Relaxed structures from a DFT study of CHF3 adsorbed on amorphous HfO2 with 6.7 OH per nm²

They can include metastable forms and reference structures, such as a clean host or a free molecule. Learned potentials proposed many of the starting structures, and made any amorphous part.

A slab (CF3H15Hf28O63), relaxed in r2SCAN+rVV10 with the first 49 atoms held:
110
Lattice="11.0452 0 0 -0.3012 10.8186 0 0 0 30" pbc="T T F"
H 3.936 6.808 5
O 4.146 7.473 5.655
H 0.503 1.544 6.021
H 2.618 3.776 6.006
O 1.034 0.885 6.479
O 1.971 3.436 6.627
H 6.892 8.544 6.691
O 1.544 9.102 6.869
O 9.528 8.735 7.066
Hf 3.057 7.979 7.209
H 4.377 10.627 7.22
O 2.018 6.307 7.3
O 4.565 9.685 7.311
O 6.901 8.257 7.61
Hf -0.088 9.996 7.559
O 10.165 4.413 7.75
Hf 2.333 1.742 7.914
O 4.261 1.958 7.916
Hf 1.026 4.792 7.981
H 6.879 6.044 7.958
O 9.872 0.572 8.287
O 6.962 5.309 8.578
O 7.571 2.533 8.751
Hf 8.725 8.243 8.782
O 1.72 0.124 8.932
Hf 5.617 9.168 9.042
O 1.548 3.061 9.13
Hf 8.717 4.309 9.109
O 3.958 7.954 9.117
Hf 5.618 2.347 9.356
O 9.403 6.454 9.389
O 10.53 9.066 9.431
O 5.564 0.263 9.567
Hf 8.797 1.012 9.78
O 7.66 9.826 9.836
O 0.983 5.385 9.872
O 5.046 4.194 9.951
O 6.887 7.56 9.973
O 9.74 2.813 10.215
Hf 6.206 5.764 10.69
O 1.466 8.172 10.661
Hf 0.733 10.249 10.7
Hf -0.152 6.857 10.828
Hf 0.517 3.438 10.92
O 7.726 4.499 10.956
O 4.279 2.079 11.061
O 6.846 1.814 11.203
Hf 3.387 7.977 11.179
O 5.192 9.052 11.168
O 9.96 0.164 11.257
O 0.981 1.479 11.338
O 4.175 6.112 11.328
O 2.798 10.175 11.544
Hf 5.155 0.298 11.634
O 10.299 5.037 11.601
Hf 4.028 4.005 11.772
O 9.403 8.091 11.79
Hf 7.381 8.706 11.752
O 2.09 3.872 12.163
O 6.731 6.887 12.468
O 6.687 10.465 12.511
Hf 7.487 3.124 12.589
O 5.778 4.239 12.61
O 0.45 9.9 12.725
O 0.39 6.871 12.918
Hf 10.788 1.061 12.988
O 8.858 1.726 13.249
O -0.07 3.152 13.234
O 3.024 8.111 13.238
O 4.419 0.166 13.523
Hf 10.232 5.147 13.589
O 8.283 4.687 13.801
Hf 10.158 8.589 13.75
O 7.943 8.761 13.84
Hf 2.244 10.081 13.757
H 5.826 4.83 13.939
O 3.226 5.203 14.011
O 1.571 1.222 14.068
O 6.573 1.884 14.122
Hf 7.921 0.139 14.17
Hf 1.866 3.321 14.163
O 3.904 2.856 14.301
Hf 7.417 6.695 14.372
Hf 1.94 6.799 14.372
O 9.634 10.513 14.381
O 9.455 6.83 14.62
O 0.769 5.054 14.808
O 5.918 5.261 14.864
O 0.997 8.614 14.856
Hf 4.923 1.312 15.088
H 7.699 3.338 15.686
O 3.107 10.667 15.705
O 6.188 10.652 15.674
Hf 4.192 4.667 15.802
O 6.598 7.644 15.93
H 6.086 9.716 15.934
O 2.359 3.581 16.247
O 2.974 6.456 16.165
F 8.691 1.667 16.252
F 9.596 3.64 16.299
C 8.428 2.992 16.418
H 6.026 7.135 16.523
H 2.506 10.702 16.454
O 5.072 2.797 16.607
H 1.683 4.138 16.649
H 3.17 6.916 16.984
H 5.419 2.794 17.501
O 4.927 5.522 17.485
F 7.992 3.152 17.674
H 5.667 5.186 17.994

A slab (CF3H15Hf28O63), relaxed in r2SCAN+rVV10 with the first 49 atoms held:
110
Lattice="11.0452 0 0 -0.3012 10.8186 0 0 0 30" pbc="T T F"
H 3.936 6.808 5
O 4.146 7.473 5.655
H 0.503 1.544 6.021
H 2.618 3.776 6.006
O 1.034 0.885 6.479
O 1.971 3.436 6.627
H 6.892 8.544 6.691
O 1.544 9.102 6.869
O 9.528 8.735 7.066
Hf 3.057 7.979 7.209
H 4.377 10.627 7.22
O 2.018 6.307 7.3
O 4.565 9.685 7.311
O 6.901 8.257 7.61
Hf -0.088 9.996 7.559
O 10.165 4.413 7.75
Hf 2.333 1.742 7.914
O 4.261 1.958 7.916
Hf 1.026 4.792 7.981
H 6.879 6.044 7.958
O 9.872 0.572 8.287
O 6.962 5.309 8.578
O 7.571 2.533 8.751
Hf 8.725 8.243 8.782
O 1.72 0.124 8.932
Hf 5.617 9.168 9.042
O 1.548 3.061 9.13
Hf 8.717 4.309 9.109
O 3.958 7.954 9.117
Hf 5.618 2.347 9.356
O 9.403 6.454 9.389
O 10.53 9.066 9.431
O 5.564 0.263 9.567
Hf 8.797 1.012 9.78
O 7.66 9.826 9.836
O 0.983 5.385 9.872
O 5.046 4.194 9.951
O 6.887 7.56 9.973
O 9.74 2.813 10.215
Hf 6.206 5.764 10.69
O 1.466 8.172 10.661
Hf 0.733 10.249 10.7
Hf -0.152 6.857 10.828
Hf 0.517 3.438 10.92
O 7.726 4.499 10.956
O 4.279 2.079 11.061
O 6.846 1.814 11.203
Hf 3.387 7.977 11.179
O 5.192 9.052 11.168
O 9.96 0.165 11.261
O 0.982 1.478 11.337
O 4.177 6.114 11.329
O 2.8 10.179 11.548
Hf 5.147 0.296 11.631
O 10.297 5.038 11.596
Hf 7.382 8.697 11.75
Hf 4.027 4.004 11.767
O 9.406 8.096 11.786
O 2.09 3.874 12.16
O 6.742 6.881 12.476
O 6.684 10.463 12.494
Hf 7.488 3.128 12.595
O 5.776 4.239 12.606
O 0.454 9.907 12.728
O 0.391 6.874 12.915
Hf 10.791 1.064 12.989
O -0.07 3.154 13.226
O 3.02 8.113 13.239
O 8.859 1.724 13.252
O 4.434 0.165 13.531
Hf 10.226 5.152 13.582
Hf 10.157 8.596 13.747
O 8.282 4.688 13.799
O 7.945 8.767 13.833
Hf 2.249 10.087 13.762
H 5.797 4.855 13.921
O 3.209 5.206 14.014
Hf 7.916 0.13 14.143
O 1.575 1.226 14.068
O 6.586 1.895 14.135
Hf 1.863 3.327 14.162
O 3.904 2.861 14.301
Hf 7.414 6.697 14.393
Hf 1.931 6.804 14.373
O 9.631 10.522 14.391
O 9.457 6.842 14.606
O 0.755 5.053 14.81
O 5.888 5.281 14.848
O 0.997 8.624 14.856
Hf 4.929 1.327 15.091
O 3.115 10.681 15.71
O 6.24 10.696 15.702
H 7.44 3.522 15.81
Hf 4.178 4.679 15.807
O 6.563 7.699 15.901
H 6.144 9.76 15.972
O 2.351 3.583 16.246
O 2.952 6.46 16.171
F 9.379 3.415 16.351
H 6.015 7.191 16.517
H 2.515 10.726 16.459
O 5.056 2.812 16.61
C 8.128 3.834 16.593
H 1.672 4.138 16.646
F 8.16 5.181 16.699
H 3.149 6.922 16.989
H 5.435 2.814 17.491
O 4.917 5.537 17.483
F 7.759 3.355 17.797
H 5.656 5.22 18.005

A slab (CF3H15Hf28O63), relaxed in r2SCAN+rVV10 with the first 49 atoms held:
110
Lattice="11.0452 0 0 -0.3012 10.8186 0 0 0 30" pbc="T T F"
H 3.936 6.808 5
O 4.146 7.473 5.655
H 0.503 1.544 6.021
H 2.618 3.776 6.006
O 1.034 0.885 6.479
O 1.971 3.436 6.627
H 6.892 8.544 6.691
O 1.544 9.102 6.869
O 9.528 8.735 7.066
Hf 3.057 7.979 7.209
H 4.377 10.627 7.22
O 2.018 6.307 7.3
O 4.565 9.685 7.311
O 6.901 8.257 7.61
Hf -0.088 9.996 7.559
O 10.165 4.413 7.75
Hf 2.333 1.742 7.914
O 4.261 1.958 7.916
Hf 1.026 4.792 7.981
H 6.879 6.044 7.958
O 9.872 0.572 8.287
O 6.962 5.309 8.578
O 7.571 2.533 8.751
Hf 8.725 8.243 8.782
O 1.72 0.124 8.932
Hf 5.617 9.168 9.042
O 1.548 3.061 9.13
Hf 8.717 4.309 9.109
O 3.958 7.954 9.117
Hf 5.618 2.347 9.356
O 9.403 6.454 9.389
O 10.53 9.066 9.431
O 5.564 0.263 9.567
Hf 8.797 1.012 9.78
O 7.66 9.826 9.836
O 0.983 5.385 9.872
O 5.046 4.194 9.951
O 6.887 7.56 9.973
O 9.74 2.813 10.215
Hf 6.206 5.764 10.69
O 1.466 8.172 10.661
Hf 0.733 10.249 10.7
Hf -0.152 6.857 10.828
Hf 0.517 3.438 10.92
O 7.726 4.499 10.956
O 4.279 2.079 11.061
O 6.846 1.814 11.203
Hf 3.387 7.977 11.179
O 5.192 9.052 11.168
O 9.966 0.165 11.253
O 0.986 1.482 11.34
O 4.175 6.112 11.333
O 2.797 10.177 11.544
Hf 5.157 0.297 11.636
O 10.295 5.038 11.6
Hf 4.032 3.996 11.779
O 9.404 8.094 11.791
Hf 7.381 8.705 11.751
O 2.089 3.898 12.163
O 6.735 6.888 12.468
O 6.692 10.466 12.508
Hf 7.484 3.127 12.59
O 5.782 4.254 12.616
O 0.451 9.9 12.726
O 0.389 6.87 12.914
Hf 10.787 1.061 12.985
O 8.859 1.73 13.245
O -0.068 3.151 13.224
O 3.022 8.113 13.236
O 4.427 0.147 13.525
Hf 10.231 5.143 13.587
Hf 10.157 8.592 13.749
O 8.279 4.691 13.808
O 7.94 8.759 13.844
Hf 2.245 10.085 13.757
H 5.809 4.857 13.95
O 3.225 5.214 14.041
O 1.566 1.222 14.07
O 6.571 1.885 14.109
Hf 7.919 0.144 14.17
O 3.897 2.85 14.245
Hf 1.867 3.32 14.155
Hf 7.428 6.694 14.371
Hf 1.931 6.8 14.357
O 9.633 10.513 14.376
O 9.463 6.83 14.616
O 0.767 5.05 14.807
O 5.904 5.291 14.875
O 0.997 8.615 14.858
Hf 4.918 1.328 15.077
H 7.705 3.317 15.721
O 3.094 10.695 15.708
O 6.181 10.662 15.667
Hf 4.189 4.683 15.822
H 6.077 9.731 15.939
O 6.657 7.641 15.963
F 8.706 1.627 16.216
O 2.368 3.57 16.238
O 2.963 6.49 16.172
F 9.627 3.594 16.264
C 8.457 2.954 16.421
H 2.467 10.795 16.43
O 5.08 2.808 16.567
H 1.679 4.113 16.638
H 6.153 7.092 16.577
H 2.99 7.023 16.967
H 5.447 2.958 17.442
O 4.945 5.281 17.578
F 8.075 3.087 17.69
H 4.722 5.93 18.243
